Relaxed structures from a DFT study of O at the Σ19 (331)[1-10] symmetric tilt grain boundary in fcc Cu

They can include metastable forms and reference structures, such as a clean host or a free molecule. Learned potentials proposed many of the starting structures, and made any amorphous part.

A slab (Cu224O), relaxed in r2SCAN with the first 40 atoms held:
225
Lattice="10.1135 0 0 5.0567 11.0209 0 0 0 35.09" pbc="T T F"
Cu 2.552 3.727 16.193
Cu 5.08 3.727 16.193
Cu 7.609 3.727 16.193
Cu 10.136 3.727 16.193
Cu 6.344 9.017 16.222
Cu 8.873 9.017 16.222
Cu 11.401 9.017 16.222
Cu 13.929 9.017 16.222
Cu 5.08 7.002 16.866
Cu 7.609 7.002 16.866
Cu 10.136 7.002 16.866
Cu 12.665 7.002 16.866
Cu 1.288 1.802 16.977
Cu 3.816 1.802 16.977
Cu 6.344 1.802 16.977
Cu 8.873 1.802 16.977
Cu 3.816 5.092 17.889
Cu 6.344 5.092 17.889
Cu 8.873 5.092 17.889
Cu 11.401 5.092 17.889
Cu 6.344 10.6 18.014
Cu 8.873 10.6 18.014
Cu 11.401 10.6 18.014
Cu 13.929 10.6 18.014
Cu 3.816 7.354 18.901
Cu 6.344 7.354 18.901
Cu 8.873 7.354 18.901
Cu 11.401 7.354 18.901
Cu 2.552 1.525 19.023
Cu 5.08 1.525 19.023
Cu 7.609 1.525 19.023
Cu 10.136 1.525 19.023
Cu 3.816 3.534 19.698
Cu 6.344 3.534 19.698
Cu 8.873 3.534 19.698
Cu 11.401 3.534 19.698
Cu 5.08 9.261 19.727
Cu 7.609 9.261 19.727
Cu 10.136 9.261 19.727
Cu 12.665 9.261 19.727
O 10.135 1.528 5.955
Cu 1.393 0.362 6.37
Cu 8.763 0.361 6.369
Cu 3.842 0.371 6.478
Cu 6.315 0.371 6.478
Cu 5.078 5.957 6.48
Cu 7.596 5.97 6.476
Cu 10.135 5.98 6.474
Cu 12.674 5.97 6.476
Cu 3.818 3.933 7.169
Cu 6.339 3.933 7.17
Cu 8.853 3.97 7.17
Cu 11.418 3.97 7.169
Cu 5.077 9.412 7.192
Cu 7.616 9.407 7.18
Cu 10.135 9.379 7.18
Cu 12.653 9.406 7.179
Cu 5.078 1.923 7.935
Cu 10.134 1.954 7.882
Cu 2.577 1.914 7.96
Cu 7.578 1.913 7.961
Cu 3.815 7.443 7.987
Cu 6.34 7.444 7.987
Cu 8.867 7.43 7.994
Cu 11.401 7.429 7.995
Cu 2.554 5.369 8.83
Cu 5.077 5.377 8.834
Cu 7.601 5.369 8.831
Cu 10.135 5.362 8.831
Cu 6.348 10.888 8.804
Cu 8.872 10.877 8.834
Cu 11.394 10.877 8.834
Cu 13.919 10.887 8.804
Cu 3.813 3.313 9.615
Cu 6.342 3.312 9.616
Cu 8.873 3.303 9.601
Cu 11.394 3.302 9.6
Cu 5.077 8.867 9.652
Cu 7.605 8.857 9.658
Cu 10.134 8.857 9.651
Cu 12.663 8.857 9.657
Cu 10.134 1.298 10.413
Cu 2.55 1.294 10.454
Cu 5.077 1.296 10.452
Cu 7.605 1.293 10.454
Cu 3.812 6.824 10.453
Cu 6.343 6.825 10.454
Cu 8.873 6.822 10.453
Cu 11.397 6.822 10.452
Cu 2.544 4.752 11.241
Cu 5.079 4.755 11.242
Cu 7.613 4.753 11.242
Cu 10.135 4.755 11.245
Cu 6.34 10.322 11.296
Cu 8.87 10.312 11.306
Cu 11.4 10.313 11.305
Cu 13.929 10.321 11.296
Cu 1.284 2.717 12.081
Cu 3.813 2.72 12.084
Cu 6.345 2.72 12.085
Cu 8.873 2.716 12.081
Cu 5.078 8.296 12.098
Cu 7.605 8.296 12.105
Cu 10.136 8.293 12.104
Cu 12.665 8.296 12.104
Cu 3.815 6.217 12.859
Cu 6.343 6.217 12.859
Cu 8.869 6.22 12.862
Cu 11.401 6.22 12.862
Cu 2.55 0.718 12.972
Cu 5.079 0.718 12.97
Cu 7.608 0.718 12.973
Cu 10.136 0.721 12.963
Cu 2.552 4.169 13.687
Cu 5.08 4.169 13.688
Cu 7.608 4.167 13.688
Cu 10.136 4.169 13.685
Cu 6.343 9.754 13.803
Cu 8.872 9.754 13.808
Cu 11.4 9.753 13.808
Cu 13.931 9.754 13.803
Cu 5.082 7.681 14.486
Cu 7.609 7.681 14.489
Cu 10.138 7.68 14.489
Cu 12.668 7.681 14.489
Cu 1.288 2.16 14.575
Cu 3.817 2.159 14.575
Cu 6.345 2.158 14.574
Cu 8.874 2.16 14.574
Cu 3.816 5.636 15.271
Cu 6.345 5.635 15.272
Cu 8.873 5.635 15.271
Cu 11.402 5.634 15.27
Cu 2.551 0.103 15.592
Cu 5.081 0.102 15.592
Cu 7.61 0.102 15.59
Cu 10.137 0.103 15.588
Cu 5.08 5.649 20.299
Cu 7.608 5.649 20.297
Cu 10.137 5.649 20.297
Cu 12.666 5.649 20.299
Cu 1.288 0.157 20.624
Cu 3.816 0.157 20.624
Cu 6.345 0.157 20.624
Cu 8.873 0.157 20.624
Cu 3.813 7.695 21.319
Cu 6.342 7.695 21.319
Cu 8.87 7.695 21.319
Cu 11.399 7.695 21.32
Cu 2.55 2.192 21.416
Cu 5.079 2.192 21.416
Cu 7.607 2.192 21.416
Cu 10.136 2.192 21.416
Cu 3.813 4.269 22.095
Cu 6.341 4.269 22.095
Cu 8.87 4.27 22.094
Cu 11.398 4.27 22.094
Cu 5.078 9.71 22.216
Cu 7.606 9.71 22.215
Cu 10.135 9.709 22.215
Cu 12.663 9.71 22.216
Cu 5.077 6.258 22.92
Cu 7.606 6.258 22.92
Cu 10.134 6.257 22.92
Cu 12.663 6.257 22.92
Cu 1.285 0.733 23.041
Cu 3.814 0.733 23.041
Cu 6.342 0.733 23.041
Cu 8.87 0.733 23.042
Cu 2.55 2.804 23.804
Cu 5.079 2.803 23.804
Cu 7.607 2.804 23.804
Cu 10.136 2.804 23.803
Cu 3.814 8.259 23.815
Cu 6.343 8.259 23.815
Cu 8.871 8.259 23.815
Cu 11.399 8.259 23.815
Cu 3.814 4.83 24.587
Cu 6.342 4.83 24.587
Cu 8.87 4.83 24.587
Cu 11.399 4.83 24.587
Cu 5.078 10.301 24.665
Cu 7.606 10.301 24.665
Cu 10.135 10.301 24.665
Cu 12.663 10.301 24.665
Cu 5.079 6.823 25.436
Cu 7.607 6.823 25.436
Cu 10.135 6.823 25.436
Cu 12.664 6.823 25.436
Cu 1.286 1.327 25.458
Cu 3.815 1.327 25.458
Cu 6.343 1.327 25.458
Cu 8.871 1.327 25.458
Cu 2.55 3.383 26.229
Cu 5.078 3.382 26.229
Cu 7.606 3.383 26.229
Cu 10.135 3.383 26.229
Cu 6.342 8.855 26.264
Cu 8.871 8.855 26.263
Cu 11.399 8.855 26.263
Cu 13.928 8.855 26.264
Cu 3.814 5.426 27.104
Cu 6.342 5.426 27.104
Cu 8.871 5.426 27.104
Cu 11.399 5.426 27.103
Cu 5.079 10.936 27.142
Cu 7.607 10.936 27.141
Cu 10.136 10.936 27.141
Cu 12.664 10.936 27.141
Cu 1.286 1.922 27.895
Cu 3.814 1.922 27.895
Cu 6.343 1.922 27.895
Cu 8.871 1.922 27.895
Cu 5.079 7.401 27.912
Cu 7.607 7.401 27.912
Cu 10.136 7.401 27.911
Cu 12.664 7.401 27.911
Cu 2.55 3.931 28.594
Cu 5.079 3.931 28.594
Cu 7.607 3.932 28.595
Cu 10.135 3.932 28.595
Cu 6.344 9.416 28.614
Cu 8.873 9.417 28.614
Cu 11.401 9.417 28.614
Cu 13.93 9.416 28.614
